Relaxed crystal structures

Ca4NF5 (Immm), relaxed in r2SCAN+rVV10:
{"group": "Immm", "cell": {"a": 3.545, "b": 6.387, "c": 13.005}, "sites": [["Ca", "4g", 0, 0.2533, 0], ["Ca", "4i", 0, 0, 0.3101], ["N", "2c", 0.5, 0.5, 0], ["F", "2b", 0, 0.5, 0.5], ["F", "8l", 0, 0.263, 0.1751]]}

Ca2SeCl2 (P-3m1), relaxed in r2SCAN+rVV10:
{"group": "P-3m1", "cell": {"a": 4.151, "c": 8.9}, "sites": [["Ca", "2d", "1/3", "2/3", 0.1941], ["Se", "1a", 0, 0, 0], ["Cl", "2d", "1/3", "2/3", 0.6557]]}

Ca3Se2Cl2 (R-3m), relaxed in r2SCAN+rVV10:
{"group": "R-3m", "cell": {"a": 4.161, "c": 36.858}, "sites": [["Ca", "3a", 0, 0, 0], ["Ca", "6c", 0, 0, 0.2401], ["Se", "6c", 0, 0, 0.3797], ["Cl", "6c", 0, 0, 0.1293]]}

Ca4ZnO5 (R-3m), relaxed in r2SCAN+rVV10:
{"group": "R-3m", "cell": {"a": 3.318, "c": 40.048}, "sites": [["Zn", "3a", 0, 0, 0], ["Ca", "6c", 0, 0, 0.3955], ["Ca", "6c", 0, 0, 0.2015], ["O", "6c", 0, 0, 0.305], ["O", "6c", 0, 0, 0.097], ["O", "3b", 0, 0, 0.5]]}

Ca4NF5 (P2/m), relaxed in r2SCAN+rVV10:
{"group": "P2/m", "cell": {"a": 6.31, "b": 3.681, "c": 6.06, "beta": 91.57}, "sites": [["Ca", "2m", 0.3087, 0, 0.241], ["Ca", "2n", 0.8459, 0.5, 0.2175], ["N", "1a", 0, 0, 0], ["F", "1e", 0.5, 0.5, 0], ["F", "2m", 0.3483, 0, 0.6531], ["F", "2n", 0.8226, 0.5, 0.6124]]}
